Computed properties of Ti3Zn5 (Pmmm)

This crystal was modelled from Ti3In5 (Pmmm; itself a constructed crystal) by replacing In by Zn.

How was it computed?
We optimised the atoms and lattice with plane-wave PBEsol in GPAW, keeping the symmetry. We then ran r2SCAN (VASP) and MVS (VASP) on the result. For comparison we relaxed it with the machine-learned potential PET-OMat-S.

Computing times, on virtual CPUs of a shared Intel Xeon server
Method | k-points | One run
PBEsol (GPAW) | 11×10×5 | 4.4 min on 8 CPUs
r2SCAN (VASP) | 11×10×5 | not given
MVS (VASP) | 11×10×5 | not given
PET-OMat-S | n/a | under 1 s on 1 CPU
One run is the wall time to compute the 8-atom cell from scratch, at fixed geometry with those k-points, plus any analysis of its bands, orbitals and charges, which differs between methods.

MVS is the meta-GGA “made very simple”, a forerunner of SCAN. The density of states is a broadened average over interpolated bands, and can be 20% or more from the value at the Fermi level itself. The spins were started parallel, and another order may lie lower.

Where are the atoms?
data_Ti3Zn5
_symmetry_space_group_name_H-M 'Pmmm'
_symmetry_Int_Tables_number 47
_cell_length_a 3.81
_cell_length_b 3.898
_cell_length_c 7.852
_cell_angle_alpha 90
_cell_angle_beta 90
_cell_angle_gamma 90
loop_
_atom_site_label
_atom_site_fract_x
_atom_site_fract_y
_atom_site_fract_z
Ti1 0 0 0
Ti2 0 0.5 0.2514
Zn1 0 0 0.5
Zn2 0.5 0.5 0
Zn3 0.5 0.5 0.5
Zn4 0.5 0 0.2564

What is known of its stability?
At 0 K, PET-OMat-S finds no imaginary vibration in a supercell of 32 atoms.

What does the calculation predict?
Formation energy (eV/atom): PBEsol gives −0.198, PET-OMat-S gives −0.185
Spin moment per atom (μB): PBEsol gives 0.05, r2SCAN gives 0.28, MVS gives 0.25
Volume per atom (Å³): PBEsol gives 14.58, PET-OMat-S gives 15.33
Bulk modulus (GPa): PET-OMat-S gives 102
Density of states at E_F (states/eV per atom): PBEsol gives 0.85, r2SCAN gives 0.55, MVS gives 0.56

It has no band gap in PBEsol, and the states at the Fermi level are mainly Ti d.